Relaxed structures from a DFT study of these cases:
- H2 adsorbed on a full inhibitor layer of 3-hexyne (bound by hexyne → C6H9* + ½ H2; 3.2 per nm²) on bare Ru(0001)
- the reaction C6H9* + H2 → hexyne + H* at a full inhibitor layer of 3-hexyne (bound by hexyne → C6H9* + ½ H2; 3.2 per nm²) on bare Ru(0001)

They can include metastable forms and reference structures, such as a clean host or a free molecule. Learned potentials proposed many of the starting structures, and made any amorphous part.

A slab (C30H47Ru100), relaxed in r2SCAN+rVV10 with the first 50 atoms held:
177
Lattice="13.485 0 0 -6.7425 11.6784 0 0 0 27.5" pbc="T T F"
Ru 0 1.557 6
Ru 2.697 1.557 6
Ru 5.394 1.557 6
Ru 8.091 1.557 6
Ru 10.788 1.557 6
Ru -1.349 3.893 6
Ru 1.348 3.893 6
Ru 4.045 3.893 6
Ru 6.742 3.893 6
Ru 9.439 3.893 6
Ru -2.697 6.229 6
Ru 0 6.229 6
Ru 2.697 6.229 6
Ru 5.394 6.229 6
Ru 8.091 6.229 6
Ru -4.046 8.564 6
Ru -1.349 8.564 6
Ru 1.348 8.564 6
Ru 4.045 8.564 6
Ru 6.742 8.564 6
Ru -5.394 10.9 6
Ru -2.697 10.9 6
Ru 0 10.9 6
Ru 2.697 10.9 6
Ru 5.394 10.9 6
Ru 1.348 0.779 8.126
Ru 4.045 0.779 8.126
Ru 6.742 0.779 8.126
Ru 9.439 0.779 8.126
Ru 12.136 0.779 8.126
Ru 0 3.114 8.126
Ru 2.697 3.114 8.126
Ru 5.394 3.114 8.126
Ru 8.091 3.114 8.126
Ru 10.788 3.114 8.126
Ru -1.349 5.45 8.126
Ru 1.348 5.45 8.126
Ru 4.045 5.45 8.126
Ru 6.742 5.45 8.126
Ru 9.439 5.45 8.126
Ru -2.697 7.786 8.126
Ru 0 7.786 8.126
Ru 2.697 7.786 8.126
Ru 5.394 7.786 8.126
Ru 8.091 7.786 8.126
Ru -4.046 10.121 8.126
Ru -1.349 10.121 8.126
Ru 1.348 10.121 8.126
Ru 4.045 10.121 8.126
Ru 6.742 10.121 8.126
Ru -0.012 1.549 10.246
Ru 2.701 1.566 10.245
Ru 10.792 1.559 10.226
Ru -1.356 3.884 10.241
Ru 1.338 3.9 10.212
Ru 4.048 3.881 10.215
Ru 9.439 3.903 10.237
Ru -0.004 6.238 10.243
Ru 2.7 6.208 10.218
Ru -4.046 8.56 10.211
Ru -1.339 8.578 10.226
Ru 1.354 8.574 10.228
Ru 4.038 8.56 10.233
Ru -5.387 10.882 10.249
Ru -2.699 10.898 10.245
Ru 0.012 10.912 10.242
Ru 2.701 10.916 10.246
Ru 5.396 10.89 10.236
Ru 5.413 1.578 10.258
Ru 8.093 1.562 10.253
Ru 6.737 3.877 10.252
Ru -2.698 6.243 10.251
Ru 5.389 6.211 10.267
Ru 8.093 6.235 10.26
Ru 6.742 8.572 10.252
Ru 1.369 0.752 12.272
Ru 4.009 0.752 12.276
Ru 9.455 0.805 12.347
Ru 2.743 3.065 12.327
Ru 8.083 3.143 12.347
Ru 10.738 3.224 12.343
Ru -1.344 5.456 12.304
Ru 1.342 5.477 12.3
Ru 6.752 5.487 12.299
Ru 2.666 7.731 12.33
Ru -2.651 7.774 12.323
Ru 5.436 7.776 12.285
Ru -1.343 10.123 12.263
Ru 1.317 10.151 12.343
Ru 6.727 10.155 12.284
Ru 6.783 0.738 12.4
Ru 12.159 0.708 12.366
Ru -0.013 3.104 12.44
Ru 4.033 5.518 12.379
Ru 9.478 5.514 12.352
Ru 0 7.806 12.373
Ru 8.006 7.757 12.387
Ru -4.023 10.148 12.366
Ru 4.069 10.105 12.396
Ru 5.417 3.107 12.717
H 1.376 3.848 13.279
H -0.014 6.239 13.373
C 10.828 1.692 13.818
C 12.131 2.215 13.819
C -4.13 8.522 13.796
C 2.704 9.123 13.819
C -3.931 7.126 13.921
C 1.347 8.726 13.917
C 4.227 4.215 14.021
C 6.512 2.04 14.1
C 3.678 2.949 14.106
C 7.147 3.274 14.152
C 3.774 9.726 14.544
C -4.067 9.781 14.499
H 5.317 0.367 14.581
C 6.326 0.77 14.647
C -0.361 2.857 14.597
C 4.212 5.502 14.589
H 5.209 8.096 14.702
H 7.298 10.098 14.692
H 5.162 5.987 14.789
H 9.381 0.591 14.92
H -1.34 8.12 14.911
H 0.414 2.205 14.995
H -1.457 4.666 14.958
H 7.434 5.216 14.994
H -3.121 9.968 15.01
H 3.44 1.088 15.134
C 10.136 1.357 15.114
H -0.918 9.814 15.077
H 3.488 10.624 15.081
H 2.169 5.378 15.233
H 9.565 5.405 15.195
C -5.262 10.338 15.231
C 3.383 2.162 15.349
C 7.126 4.219 15.329
C -3.718 6.475 15.272
C 0.759 8.459 15.297
C 4.782 8.908 15.307
H -5.207 11.427 15.309
H 9.566 2.24 15.405
C -0.692 4.054 15.446
C 3.095 5.882 15.52
H -2.647 6.548 15.495
H 2.918 6.954 15.49
H 0.884 7.395 15.516
C -0.71 8.815 15.469
H 0.981 11.04 15.534
H 2.321 2.344 15.562
H 0.184 4.683 15.612
H 5.61 9.533 15.638
H 6.091 4.319 15.662
C 7.12 0.227 15.81
H 11.793 0.182 15.877
H 1.368 8.999 16.035
C 11.068 0.914 16.238
H 7.789 0.979 16.221
H 7.906 7.159 16.165
H 4.335 8.452 16.201
H -5.358 9.928 16.247
H 5.255 2.286 16.447
H -1.075 3.75 16.429
H 9.017 3.802 16.368
C 8.971 7.104 16.409
H -0.996 8.789 16.525
H 11.627 1.759 16.641
C 4.198 2.503 16.593
C 7.943 3.817 16.557
H 3.33 5.613 16.558
H -4.166 8.117 16.606
H -0.303 11.589 16.606
H 4.101 3.559 16.848
H 7.646 2.835 16.926
H 10.499 0.464 17.056
H 9.088 6.523 17.326
H 3.846 1.918 17.445
H 7.759 4.537 17.357

A slab (C30H47Ru100), relaxed in r2SCAN+rVV10 with the first 50 atoms held:
177
Lattice="13.485 0 0 -6.7425 11.6784 0 0 0 27.5" pbc="T T F"
Ru 0 1.557 6
Ru 2.697 1.557 6
Ru 5.394 1.557 6
Ru 8.091 1.557 6
Ru 10.788 1.557 6
Ru -1.349 3.893 6
Ru 1.348 3.893 6
Ru 4.045 3.893 6
Ru 6.742 3.893 6
Ru 9.439 3.893 6
Ru -2.697 6.229 6
Ru 0 6.229 6
Ru 2.697 6.229 6
Ru 5.394 6.229 6
Ru 8.091 6.229 6
Ru -4.046 8.564 6
Ru -1.349 8.564 6
Ru 1.348 8.564 6
Ru 4.045 8.564 6
Ru 6.742 8.564 6
Ru -5.394 10.9 6
Ru -2.697 10.9 6
Ru 0 10.9 6
Ru 2.697 10.9 6
Ru 5.394 10.9 6
Ru 1.348 0.779 8.126
Ru 4.045 0.779 8.126
Ru 6.742 0.779 8.126
Ru 9.439 0.779 8.126
Ru 12.136 0.779 8.126
Ru 0 3.114 8.126
Ru 2.697 3.114 8.126
Ru 5.394 3.114 8.126
Ru 8.091 3.114 8.126
Ru 10.788 3.114 8.126
Ru -1.349 5.45 8.126
Ru 1.348 5.45 8.126
Ru 4.045 5.45 8.126
Ru 6.742 5.45 8.126
Ru 9.439 5.45 8.126
Ru -2.697 7.786 8.126
Ru 0 7.786 8.126
Ru 2.697 7.786 8.126
Ru 5.394 7.786 8.126
Ru 8.091 7.786 8.126
Ru -4.046 10.121 8.126
Ru -1.349 10.121 8.126
Ru 1.348 10.121 8.126
Ru 4.045 10.121 8.126
Ru 6.742 10.121 8.126
Ru -0.01 1.552 10.238
Ru 10.791 1.557 10.232
Ru -1.356 3.887 10.239
Ru 1.337 3.902 10.2
Ru 4.043 3.878 10.218
Ru 9.436 3.907 10.236
Ru 0 6.24 10.246
Ru 2.702 6.208 10.231
Ru -4.047 8.56 10.213
Ru -1.34 8.573 10.231
Ru 1.355 8.571 10.237
Ru 4.038 8.56 10.235
Ru -2.7 10.897 10.248
Ru 0.013 10.911 10.242
Ru 5.394 10.893 10.246
Ru 2.699 1.569 10.251
Ru 5.41 1.577 10.26
Ru 8.097 1.561 10.254
Ru 6.736 3.877 10.255
Ru -2.694 6.244 10.263
Ru 5.388 6.209 10.269
Ru 8.096 6.235 10.267
Ru 6.74 8.571 10.252
Ru -5.387 10.881 10.251
Ru 2.698 10.916 10.25
Ru 1.362 0.756 12.272
Ru 4.007 0.753 12.282
Ru 2.695 3.067 12.311
Ru 10.744 3.197 12.348
Ru 1.322 5.442 12.264
Ru -1.312 5.47 12.288
Ru 6.747 5.483 12.304
Ru 2.653 7.722 12.338
Ru -2.63 7.763 12.342
Ru -0.007 7.78 12.343
Ru 5.435 7.775 12.288
Ru -1.342 10.127 12.265
Ru 6.724 10.149 12.289
Ru 6.789 0.734 12.393
Ru 12.166 0.72 12.372
Ru 9.477 0.817 12.357
Ru 0.027 3.14 12.374
Ru 8.088 3.142 12.353
Ru 4.026 5.503 12.375
Ru 9.479 5.511 12.358
Ru 8.003 7.752 12.386
Ru -4.03 10.144 12.363
Ru 1.315 10.146 12.355
Ru 4.064 10.097 12.397
Ru 5.416 3.099 12.698
C -1.326 2.336 13.777
C -4.12 8.515 13.79
C 2.659 9.157 13.812
C 10.917 1.672 13.852
C -3.942 7.116 13.922
C 1.334 8.655 13.899
C 4.137 4.131 13.982
C 6.517 2.048 14.086
C 3.626 2.848 14.074
C 7.123 3.294 14.142
C -0.316 3.009 14.528
C 3.749 9.718 14.542
C -4.081 9.775 14.496
H 5.35 0.359 14.585
C 6.357 0.77 14.626
C 4.089 5.417 14.567
H 5.053 7.989 14.717
H 7.276 10.029 14.694
H -1.265 4.939 14.756
H 1.982 5.442 14.95
H 5.028 5.878 14.855
H -1.38 8.144 14.888
H 0.423 2.358 14.993
H 7.383 5.231 15.01
H -3.139 9.98 15.008
H 9.533 0.637 15.094
H 3.449 0.986 15.119
H -0.891 9.821 15.055
H 3.514 10.638 15.064
C 10.34 1.359 15.209
H 9.535 5.399 15.202
C -5.289 10.311 15.222
C 3.359 2.059 15.325
C -0.687 4.218 15.349
C 7.083 4.225 15.328
C 9.733 6.47 15.279
C 0.731 8.398 15.277
C 4.702 8.843 15.314
H -5.27 11.403 15.275
C 2.911 5.778 15.423
C -0.723 8.815 15.446
H 2.292 2.207 15.54
H -2.686 6.547 15.526
H 0.805 7.329 15.489
H 1.029 11.036 15.477
H 9.862 2.27 15.576
H 2.85 6.855 15.557
H 5.579 9.405 15.632
H 6.045 4.309 15.655
H 0.197 4.73 15.731
H 12.002 0.082 15.765
C 7.187 0.232 15.767
H 1.357 8.908 16.022
H 7.875 0.985 16.141
H 7.857 7.18 16.114
C 11.37 0.851 16.216
H -1.312 3.941 16.211
H 4.226 8.436 16.217
H -5.368 9.923 16.248
H 8.97 3.777 16.344
H 5.231 2.237 16.415
H 2.969 5.318 16.419
C 8.911 7.103 16.396
C 7.899 3.803 16.546
H -1.01 8.799 16.502
H 12.023 1.656 16.554
C 4.17 2.436 16.56
H -4.215 8.108 16.613
H -0.209 11.61 16.592
H 4.056 3.494 16.798
H 7.595 2.819 16.903
H 10.875 0.424 17.092
H 8.985 6.513 17.311
H 3.832 1.858 17.423
H 7.731 4.514 17.357
H 5.702 6.503 17.458
H 5.322 5.951 17.782

A slab (C30H45Ru100), relaxed in r2SCAN+rVV10 with the first 50 atoms held:
175
Lattice="13.485 0 0 -6.7425 11.6784 0 0 0 27.5" pbc="T T F"
Ru 0 1.557 6
Ru 2.697 1.557 6
Ru 5.394 1.557 6
Ru 8.091 1.557 6
Ru 10.788 1.557 6
Ru -1.349 3.893 6
Ru 1.348 3.893 6
Ru 4.045 3.893 6
Ru 6.742 3.893 6
Ru 9.439 3.893 6
Ru -2.697 6.229 6
Ru 0 6.229 6
Ru 2.697 6.229 6
Ru 5.394 6.229 6
Ru 8.091 6.229 6
Ru -4.046 8.564 6
Ru -1.349 8.564 6
Ru 1.348 8.564 6
Ru 4.045 8.564 6
Ru 6.742 8.564 6
Ru -5.394 10.9 6
Ru -2.697 10.9 6
Ru 0 10.9 6
Ru 2.697 10.9 6
Ru 5.394 10.9 6
Ru 1.348 0.779 8.126
Ru 4.045 0.779 8.126
Ru 6.742 0.779 8.126
Ru 9.439 0.779 8.126
Ru 12.136 0.779 8.126
Ru 0 3.114 8.126
Ru 2.697 3.114 8.126
Ru 5.394 3.114 8.126
Ru 8.091 3.114 8.126
Ru 10.788 3.114 8.126
Ru -1.349 5.45 8.126
Ru 1.348 5.45 8.126
Ru 4.045 5.45 8.126
Ru 6.742 5.45 8.126
Ru 9.439 5.45 8.126
Ru -2.697 7.786 8.126
Ru 0 7.786 8.126
Ru 2.697 7.786 8.126
Ru 5.394 7.786 8.126
Ru 8.091 7.786 8.126
Ru -4.046 10.121 8.126
Ru -1.349 10.121 8.126
Ru 1.348 10.121 8.126
Ru 4.045 10.121 8.126
Ru 6.742 10.121 8.126
Ru -0.01 1.552 10.238
Ru 10.792 1.558 10.231
Ru -1.356 3.888 10.239
Ru 1.337 3.902 10.201
Ru 4.043 3.878 10.218
Ru 9.436 3.907 10.237
Ru 0 6.24 10.246
Ru 2.702 6.209 10.23
Ru -4.047 8.56 10.212
Ru -1.34 8.573 10.23
Ru 1.355 8.571 10.236
Ru 4.037 8.56 10.235
Ru -2.699 10.898 10.248
Ru 0.012 10.911 10.243
Ru 5.394 10.893 10.246
Ru 2.699 1.569 10.251
Ru 5.41 1.577 10.259
Ru 8.097 1.561 10.254
Ru 6.736 3.877 10.254
Ru -2.694 6.244 10.262
Ru 5.388 6.209 10.27
Ru 8.096 6.235 10.266
Ru 6.74 8.571 10.252
Ru -5.387 10.881 10.251
Ru 2.698 10.916 10.25
Ru 1.361 0.756 12.272
Ru 4.007 0.753 12.282
Ru 2.696 3.066 12.311
Ru 10.744 3.197 12.349
Ru 1.322 5.442 12.264
Ru -1.312 5.47 12.287
Ru 6.747 5.483 12.304
Ru 2.652 7.722 12.338
Ru -2.631 7.763 12.341
Ru -0.006 7.78 12.342
Ru 5.434 7.775 12.288
Ru -1.342 10.127 12.265
Ru 6.724 10.149 12.288
Ru 6.787 0.734 12.394
Ru 12.165 0.72 12.372
Ru 9.477 0.817 12.356
Ru 0.028 3.14 12.375
Ru 8.088 3.142 12.352
Ru 4.025 5.503 12.375
Ru 9.479 5.511 12.357
Ru 8.004 7.752 12.386
Ru -4.03 10.144 12.363
Ru 1.315 10.146 12.354
Ru 4.063 10.099 12.397
Ru 5.416 3.101 12.699
C -1.326 2.336 13.778
C -4.122 8.514 13.791
C 2.662 9.154 13.813
C 10.917 1.672 13.852
C -3.941 7.116 13.924
C 1.334 8.658 13.9
C 4.145 4.137 13.987
C 6.515 2.048 14.087
C 3.62 2.86 14.077
C 7.125 3.293 14.143
C -0.316 3.009 14.528
C 3.751 9.717 14.543
C -4.08 9.775 14.495
H 5.348 0.359 14.586
C 6.355 0.77 14.627
C 4.105 5.425 14.569
H 5.073 8 14.707
H 7.277 10.037 14.688
H -1.273 4.933 14.757
H 5.046 5.888 14.844
H -1.378 8.146 14.88
H 0.422 2.357 14.994
H 7.392 5.229 15.007
H 2.006 5.414 14.993
H -3.139 9.979 15.008
H 9.531 0.637 15.093
H 3.447 0.993 15.11
H -0.891 9.823 15.063
H 3.511 10.634 15.07
C 10.339 1.359 15.209
H 9.543 5.397 15.201
C -5.289 10.311 15.221
C 3.355 2.064 15.323
C -0.686 4.218 15.348
C 7.087 4.226 15.327
C 9.74 6.468 15.279
C 0.731 8.399 15.278
C 4.713 8.847 15.308
H -5.264 11.403 15.282
C 2.934 5.793 15.433
C -0.724 8.813 15.445
H 2.289 2.208 15.54
H -2.678 6.545 15.518
H 2.849 6.873 15.522
H 0.807 7.329 15.487
H 1.026 11.036 15.479
H 9.86 2.27 15.575
H 5.585 9.417 15.625
H 6.049 4.314 15.653
H 0.198 4.737 15.721
H 12.001 0.084 15.765
C 7.185 0.233 15.767
H 1.355 8.908 16.024
H 7.875 0.985 16.14
H 7.868 7.161 16.142
C 11.367 0.851 16.217
H -1.303 3.941 16.217
H 4.245 8.43 16.211
H -5.374 9.916 16.243
H 8.972 3.776 16.348
H 5.229 2.247 16.41
H 3.026 5.378 16.446
C 8.928 7.098 16.404
C 7.901 3.804 16.548
H -1.014 8.788 16.5
H 12.019 1.657 16.556
C 4.167 2.435 16.56
H -4.206 8.109 16.609
H -0.21 11.614 16.594
H 4.043 3.489 16.812
H 7.593 2.822 16.906
H 10.872 0.422 17.091
H 9.026 6.514 17.321
H 3.836 1.844 17.417
H 7.732 4.517 17.357

A slab (C30H45Ru100), relaxed in r2SCAN+rVV10 with the first 50 atoms held:
175
Lattice="13.485 0 0 -6.7425 11.6784 0 0 0 27.5" pbc="T T F"
Ru 0 1.557 6
Ru 2.697 1.557 6
Ru 5.394 1.557 6
Ru 8.091 1.557 6
Ru 10.788 1.557 6
Ru -1.349 3.893 6
Ru 1.348 3.893 6
Ru 4.045 3.893 6
Ru 6.742 3.893 6
Ru 9.439 3.893 6
Ru -2.697 6.229 6
Ru 0 6.229 6
Ru 2.697 6.229 6
Ru 5.394 6.229 6
Ru 8.091 6.229 6
Ru -4.046 8.564 6
Ru -1.349 8.564 6
Ru 1.348 8.564 6
Ru 4.045 8.564 6
Ru 6.742 8.564 6
Ru -5.394 10.9 6
Ru -2.697 10.9 6
Ru 0 10.9 6
Ru 2.697 10.9 6
Ru 5.394 10.9 6
Ru 1.348 0.779 8.126
Ru 4.045 0.779 8.126
Ru 6.742 0.779 8.126
Ru 9.439 0.779 8.126
Ru 12.136 0.779 8.126
Ru 0 3.114 8.126
Ru 2.697 3.114 8.126
Ru 5.394 3.114 8.126
Ru 8.091 3.114 8.126
Ru 10.788 3.114 8.126
Ru -1.349 5.45 8.126
Ru 1.348 5.45 8.126
Ru 4.045 5.45 8.126
Ru 6.742 5.45 8.126
Ru 9.439 5.45 8.126
Ru -2.697 7.786 8.126
Ru 0 7.786 8.126
Ru 2.697 7.786 8.126
Ru 5.394 7.786 8.126
Ru 8.091 7.786 8.126
Ru -4.046 10.121 8.126
Ru -1.349 10.121 8.126
Ru 1.348 10.121 8.126
Ru 4.045 10.121 8.126
Ru 6.742 10.121 8.126
Ru -0.01 1.552 10.24
Ru 8.098 1.56 10.248
Ru 10.791 1.558 10.23
Ru -1.356 3.886 10.24
Ru 1.334 3.903 10.202
Ru 4.043 3.879 10.216
Ru 9.436 3.908 10.236
Ru 0 6.24 10.249
Ru 2.702 6.212 10.232
Ru -4.047 8.558 10.214
Ru -1.341 8.573 10.233
Ru 1.358 8.571 10.238
Ru 4.037 8.561 10.235
Ru -5.388 10.882 10.25
Ru -2.699 10.895 10.247
Ru 0.015 10.906 10.241
Ru 2.699 10.914 10.246
Ru 5.394 10.893 10.247
Ru 2.696 1.568 10.251
Ru 5.408 1.575 10.255
Ru 6.736 3.877 10.255
Ru -2.696 6.244 10.264
Ru 5.389 6.21 10.27
Ru 8.096 6.235 10.268
Ru 6.742 8.571 10.252
Ru 1.358 0.755 12.274
Ru 4.006 0.756 12.28
Ru 2.693 3.064 12.309
Ru 8.089 3.137 12.348
Ru 10.74 3.187 12.347
Ru 1.319 5.443 12.265
Ru -1.315 5.465 12.288
Ru 6.747 5.483 12.304
Ru 2.645 7.728 12.348
Ru -0.011 7.782 12.34
Ru 5.433 7.772 12.289
Ru -1.341 10.124 12.264
Ru 6.729 10.15 12.288
Ru 6.774 0.73 12.379
Ru 12.161 0.719 12.374
Ru 9.471 0.809 12.351
Ru 0.022 3.14 12.382
Ru 4.022 5.498 12.368
Ru 9.476 5.512 12.36
Ru -2.623 7.763 12.353
Ru 8.008 7.754 12.389
Ru -4.026 10.145 12.36
Ru 1.323 10.138 12.354
Ru 4.069 10.095 12.396
Ru 5.424 3.102 12.686
C -1.342 2.325 13.786
C -4.103 8.52 13.786
C 10.899 1.663 13.854
C -3.939 7.118 13.925
C 1.371 8.692 13.927
C 2.694 9.142 13.858
C 4.14 4.109 13.969
C 6.514 2.033 14.073
C 3.623 2.827 14.066
C 7.125 3.274 14.139
H 5.257 0.403 14.547
C -0.347 3.023 14.536
C 3.829 9.684 14.536
C -4.03 9.779 14.494
C 6.29 0.746 14.575
C 4.049 5.393 14.553
H 5.197 7.984 14.598
H -1.362 4.921 14.728
H 7.337 10.049 14.738
H 4.964 5.883 14.87
H 0.4 2.392 15.018
H 1.965 5.157 14.964
H 7.408 5.208 14.998
H -3.07 9.964 14.985
H 9.513 0.597 15.079
H 3.42 0.984 15.143
H 3.634 10.6 15.082
C 10.298 1.344 15.202
H 9.632 5.414 15.223
H 0.245 7.377 15.196
C 0.598 8.415 15.216
H -0.314 9.02 15.169
C -5.217 10.334 15.243
C 3.348 2.061 15.329
C -0.756 4.234 15.336
C 7.093 4.21 15.32
C -3.725 6.497 15.29
H 2.594 6.767 15.299
C 4.795 8.776 15.251
H 1.067 11.059 15.262
H -5.194 11.426 15.277
C 2.824 5.709 15.361
H 2.285 2.231 15.543
H 9.782 2.243 15.546
H -2.668 6.652 15.54
H 6.056 4.306 15.646
H 5.646 9.34 15.631
C 7.105 0.105 15.668
H 0.106 4.788 15.71
H 11.986 0.126 15.815
H 7.834 7.104 16.102
H 4.319 8.27 16.102
H 7.674 0.84 16.238
C 11.318 0.88 16.24
H -1.374 3.953 16.203
H 8.982 3.794 16.345
H -5.274 9.965 16.277
H 5.225 2.228 16.413
H 2.944 5.443 16.421
C 8.888 7.085 16.394
H -0.292 11.25 16.363
C 7.909 3.779 16.537
C 1.321 8.685 16.537
H 11.938 1.709 16.582
C 4.167 2.446 16.557
H -4.298 8.108 16.615
H 1.792 9.667 16.554
H 2.095 7.947 16.743
H 4.068 3.51 16.778
H 7.635 2.774 16.86
H 10.816 0.449 17.109
H 8.984 6.5 17.311
H 3.821 1.887 17.429
H 7.711 4.46 17.367
H 0.602 8.643 17.358

A slab (C24H37Ru100), relaxed in r2SCAN+rVV10 with the first 50 atoms held:
161
Lattice="13.485 0 0 -6.7425 11.6784 0 0 0 27.5" pbc="T T F"
Ru 0 1.557 6
Ru 2.697 1.557 6
Ru 5.394 1.557 6
Ru 8.091 1.557 6
Ru 10.788 1.557 6
Ru -1.349 3.893 6
Ru 1.348 3.893 6
Ru 4.045 3.893 6
Ru 6.742 3.893 6
Ru 9.439 3.893 6
Ru -2.697 6.229 6
Ru 0 6.229 6
Ru 2.697 6.229 6
Ru 5.394 6.229 6
Ru 8.091 6.229 6
Ru -4.046 8.564 6
Ru -1.349 8.564 6
Ru 1.348 8.564 6
Ru 4.045 8.564 6
Ru 6.742 8.564 6
Ru -5.394 10.9 6
Ru -2.697 10.9 6
Ru 0 10.9 6
Ru 2.697 10.9 6
Ru 5.394 10.9 6
Ru 1.348 0.779 8.126
Ru 4.045 0.779 8.126
Ru 6.742 0.779 8.126
Ru 9.439 0.779 8.126
Ru 12.136 0.779 8.126
Ru 0 3.114 8.126
Ru 2.697 3.114 8.126
Ru 5.394 3.114 8.126
Ru 8.091 3.114 8.126
Ru 10.788 3.114 8.126
Ru -1.349 5.45 8.126
Ru 1.348 5.45 8.126
Ru 4.045 5.45 8.126
Ru 6.742 5.45 8.126
Ru 9.439 5.45 8.126
Ru -2.697 7.786 8.126
Ru 0 7.786 8.126
Ru 2.697 7.786 8.126
Ru 5.394 7.786 8.126
Ru 8.091 7.786 8.126
Ru -4.046 10.121 8.126
Ru -1.349 10.121 8.126
Ru 1.348 10.121 8.126
Ru 4.045 10.121 8.126
Ru 6.742 10.121 8.126
Ru -0.002 1.557 10.236
Ru 8.102 1.558 10.242
Ru 10.788 1.562 10.226
Ru 1.339 3.904 10.211
Ru 4.043 3.88 10.23
Ru 9.439 3.903 10.24
Ru 0 6.233 10.247
Ru 2.698 6.231 10.25
Ru -4.04 8.559 10.21
Ru -1.338 8.572 10.219
Ru 4.039 8.562 10.236
Ru -5.383 10.883 10.246
Ru -2.693 10.889 10.248
Ru 0.017 10.894 10.228
Ru 5.399 10.889 10.242
Ru 2.701 1.569 10.251
Ru 5.41 1.576 10.253
Ru -1.359 3.884 10.251
Ru 6.728 3.873 10.261
Ru -2.688 6.246 10.265
Ru 5.389 6.214 10.261
Ru 8.092 6.238 10.274
Ru 1.364 8.568 10.258
Ru 6.744 8.564 10.252
Ru 2.697 10.915 10.252
Ru 12.176 0.703 12.35
Ru 1.357 0.765 12.274
Ru 4.016 0.757 12.274
Ru 2.691 3.069 12.322
Ru 8.067 3.124 12.346
Ru -1.313 5.468 12.298
Ru 1.323 5.475 12.277
Ru 6.749 5.463 12.309
Ru 9.484 5.47 12.332
Ru 0.006 7.781 12.291
Ru 2.684 7.804 12.298
Ru 5.392 7.82 12.304
Ru -1.304 10.093 12.268
Ru 1.372 10.121 12.291
Ru 4.045 10.097 12.297
Ru 6.714 10.154 12.29
Ru 6.743 0.722 12.379
Ru 9.469 0.776 12.356
Ru 0.027 3.131 12.389
Ru 10.726 3.167 12.381
Ru 4.023 5.52 12.382
Ru -2.639 7.756 12.363
Ru 8.063 7.752 12.433
Ru -4.032 10.16 12.368
Ru 5.398 3.123 12.729
H 6.722 7.068 13.418
C 12.087 2.328 13.771
C -4.056 8.632 13.836
C 10.907 1.538 13.861
C 4.186 4.242 14.046
C -3.897 7.244 13.953
C 6.478 1.946 14.079
C 3.584 3.001 14.118
C 7.106 3.177 14.147
C 6.174 0.64 14.515
C -0.361 2.939 14.539
C -4.076 9.899 14.519
H 5.105 0.409 14.551
C 4.186 5.543 14.59
H -1.302 4.861 14.821
H 5.142 6.01 14.804
H 7.269 9.924 14.815
H 0.332 2.238 15.004
H -3.138 10.164 15.011
H 3.735 10.653 14.984
H 3.243 1.154 15.146
H 7.489 5.062 15.063
H 2.097 5.581 15.103
C 10.443 1.131 15.249
H 9.6 5.462 15.152
H -5.421 11.457 15.195
H 9.357 1.203 15.3
C -3.762 6.541 15.282
C -5.311 10.37 15.251
H 1.285 11.51 15.296
C 3.271 2.227 15.366
C 7.206 4.05 15.365
C -0.652 4.165 15.365
C 3.04 6.017 15.444
H 2.938 7.104 15.388
H -0.115 10.475 15.496
C 0.22 11.515 15.518
H 2.233 2.488 15.612
H 0.263 4.698 15.628
H -2.721 6.68 15.601
H 5.246 11.328 15.593
C 4.159 11.413 15.651
H 6.221 4.131 15.831
H 10.835 1.861 15.967
H 9.209 3.477 15.97
H 7.745 7.088 15.999
H -1.167 3.9 16.3
H -5.287 10.092 16.313
H 5.179 2.197 16.411
C 8.202 3.513 16.388
C 8.778 7.073 16.354
H 6.818 0.218 16.538
H 3.184 5.747 16.499
C 4.147 2.506 16.583
H -4.437 8.092 16.63
H 7.932 2.5 16.697
H 3.842 11.187 16.673
H 4.148 3.57 16.828
H 8.217 4.146 17.277
H 8.828 6.456 17.252
H 3.77 1.961 17.451
